Relaxed surfaces of SrMoO4 (I41/a)

Miller indices refer to the conventional cell with roughly a = 5.4 Å, c = 12.0 Å. A slab's termination, or an adsorbate's site, needn't be the most stable one. Unless it was free, the lattice is the bulk crystal's, which may come from another functional.

A (001) slab (4 Mo, 16 O and 4 Sr atoms), relaxed in r2SCAN+rVV10:
24
Lattice="5.3846 0 0 0 5.3846 0 0 0 26.2779" pbc="T T F"
O 1.517 0.519 7.768
O 3.867 2.174 7.768
Sr 0 4.038 8.719
Mo 2.692 1.346 8.768
O 3.547 0.056 9.686
O 1.838 2.636 9.686
O 0.798 0.075 10.668
O 4.587 2.618 10.668
Mo 0 1.346 11.624
Sr 2.692 4.038 11.657
O 4.129 0.59 12.617
O 1.255 2.102 12.617
O 4.129 3.283 13.661
O 1.255 4.794 13.661
Sr 2.692 1.346 14.621
Mo 0 4.038 14.654
O 0.798 2.767 15.61
O 4.587 5.31 15.61
O 3.547 2.748 16.592
O 1.838 5.329 16.592
Mo 2.692 4.038 17.51
Sr 0 1.346 17.559
O 1.517 3.211 18.51
O 3.867 4.866 18.51

A (112) slab (8 Mo, 32 O and 8 Sr atoms), relaxed in r2SCAN+rVV10:
48
Lattice="7.0626 0 0 0 7.615 0 0 0 28.4895" pbc="T T F"
O 3.616 0.713 7.752
O 6.832 0.409 8.601
O 1.931 6.183 8.832
O 6.361 5.137 9.086
Mo 3.819 1.008 9.411
Mo 0.328 6.58 9.419
O 4.816 2.509 9.546
Sr 0.183 2.747 9.505
Sr 3.9 4.884 9.554
O 2.222 1.445 10.103
O 4.481 7.167 10.248
O 1.72 4.307 10.907
O 0.351 6.945 11.176
O 4.694 4.314 11.836
O 6.877 2.468 11.962
O 4.268 1.449 12.406
Sr 1.776 0.932 12.6
Mo 1.748 4.738 12.631
Sr 5.313 6.693 12.628
Mo 5.294 2.865 12.665
O 2.779 6.168 12.824
O 0.152 5.088 13.329
O 2.391 3.329 13.496
O 6.733 0.609 14.086
O 5.339 3.199 14.403
O 2.619 0.478 14.994
O 4.858 6.335 15.161
O 2.231 5.254 15.666
Mo 6.778 0.943 15.825
Sr 3.234 2.876 15.89
Sr 6.759 4.73 15.861
Mo 3.262 6.685 15.858
O 0.742 2.358 16.084
O 5.196 1.34 16.528
O 0.316 7.109 16.654
O 4.659 4.477 17.314
O 3.29 7.116 17.582
O 0.528 4.256 18.241
O 2.788 2.362 18.387
O 0.194 1.298 18.943
Sr 1.11 6.538 18.936
Sr 4.827 1.06 18.984
Mo 1.191 2.799 19.078
Mo 4.681 4.842 19.071
O 5.711 6.286 19.404
O 3.079 5.239 19.658
O 5.241 3.399 19.888
O 1.394 3.094 20.737

A (114) slab (10 Mo, 40 O and 10 Sr atoms), relaxed in r2SCAN+rVV10:
60
Lattice="7.615 0 0 3.8075 9.6629 0 0 0 29.2534" pbc="T T F"
O 7.631 4.735 7.835
Mo 6.895 4.581 9.381
Sr 2.846 4.737 9.418
O 5.283 5.447 9.53
O 7.27 7.681 9.526
O 6.63 2.872 9.643
O 10.184 7.187 9.86
O 2.999 2.331 10.063
O 5.14 0.045 10.494
O 8.234 5.08 10.484
Sr 4.949 7.771 10.488
Mo 8.687 7.985 10.51
Mo 2.76 1.721 11.683
O 6.117 9.659 11.673
Sr 6.54 1.647 11.773
O 3.358 4.706 11.857
O 8.287 7.477 12.184
O 1.327 2.564 12.304
O 6.175 4.102 12.323
O 10.936 8.82 12.332
O 4.209 1.959 12.705
O 5.198 6.707 12.723
Mo 4.767 4.99 12.898
Sr 8.567 5.012 12.904
Mo 10.526 8.304 13.98
Sr 6.713 8.381 13.976
O 10.197 6.561 14.104
O 7.084 1.696 14.276
O 4.41 4.431 14.543
O 9.093 9.208 14.514
O 2.329 1.116 14.74
O 7.012 5.893 14.711
O 4.339 8.628 14.977
O 8.841 3.763 15.149
Sr 4.71 1.943 15.277
Mo 0.896 2.02 15.274
Sr 2.856 5.312 16.349
Mo 6.655 5.334 16.355
O 6.225 3.617 16.53
O 7.214 8.365 16.548
O 8.102 1.504 16.921
O 5.247 6.222 16.93
O 10.096 7.76 16.95
O 3.135 2.847 17.069
O 8.064 5.618 17.397
Sr 4.882 8.678 17.48
O 5.306 0.665 17.581
Mo 8.663 8.603 17.57
Mo 2.736 2.339 18.743
O 2.475 0.616 18.759
Sr 6.474 2.553 18.766
O 3.188 5.244 18.769
O 8.423 7.993 19.19
O 1.239 3.137 19.394
O 4.793 7.452 19.61
O 4.152 2.643 19.727
O 6.14 4.877 19.723
Sr 8.576 5.587 19.835
Mo 4.528 5.743 19.872
O 3.791 5.59 21.418

A (101) slab (6 Mo, 24 O and 6 Sr atoms), relaxed in r2SCAN+rVV10:
36
Lattice="5.3846 0 0 -2.6923 6.5293 0 0 0 28.8902" pbc="T T F"
O 2.393 3.213 7.671
Sr 3.977 1.311 7.961
O 0.728 5.487 8.066
O 0.675 0.001 8.575
Mo 1.34 4.026 8.824
O -0.053 2.944 9.139
O 2.621 1.473 9.952
Mo 1.339 0.254 10.173
O 2.155 4.401 10.368
O -0.583 5.358 10.902
O 0.02 0.824 11.22
Sr 4.039 2.986 11.397
Sr 1.348 5.656 12.575
O 2.599 1.25 12.747
O 0.597 3.263 13.077
O 3.28 4.2 13.491
Mo 1.339 1.84 13.839
O 0.059 0.646 14.116
O -0.059 5.752 14.774
Mo -1.339 4.557 15.051
O 2.105 2.198 15.4
O -0.597 3.135 15.813
O 2.785 5.147 16.143
Sr 4.036 0.742 16.315
Sr 1.345 3.411 17.493
O -0.02 5.574 17.67
O 0.583 1.04 17.989
O 3.229 1.997 18.523
Mo -1.339 6.143 18.717
O 2.764 4.925 18.938
O 0.053 3.453 19.751
Mo 4.045 2.371 20.067
O -0.675 6.397 20.316
O 4.657 0.911 20.825
Sr 1.408 5.087 20.93
O 2.991 3.185 21.219

A (001) slab (6 Mo, 24 O and 6 Sr atoms), relaxed in r2SCAN+rVV10 with the first 16 atoms held:
36
Lattice="5.3846 0 0 0 5.3846 0 0 0 32.2263" pbc="T T F"
O 4.112 0.591 12.63
O 1.272 2.101 12.63
O 4.112 3.283 13.648
O 1.272 4.794 13.648
Sr 2.692 1.346 14.626
Mo 0 4.038 14.626
O 0.755 2.766 15.604
O 4.63 5.311 15.604
O 3.447 2.766 16.623
O 1.937 5.311 16.623
Sr 0 1.346 17.6
Mo 2.692 4.038 17.6
O 1.42 3.283 18.578
O 3.965 4.794 18.578
O 1.42 0.591 19.597
O 3.965 2.101 19.597
O 1.513 0.521 7.767
O 3.872 2.171 7.767
Sr 0 4.038 8.726
Mo 2.692 1.346 8.763
O 3.54 0.053 9.682
O 1.845 2.64 9.682
O 0.786 0.078 10.683
O 4.599 2.614 10.683
Mo 0 1.346 11.65
Sr 2.692 4.038 11.654
Mo 2.692 1.346 20.576
Sr 0 4.038 20.572
O 3.478 0.078 21.543
O 1.906 2.614 21.543
O 0.847 0.053 22.544
O 4.537 2.64 22.544
Mo 0 1.346 23.463
Sr 2.692 4.038 23.5
O 4.205 0.521 24.459
O 1.18 2.171 24.459
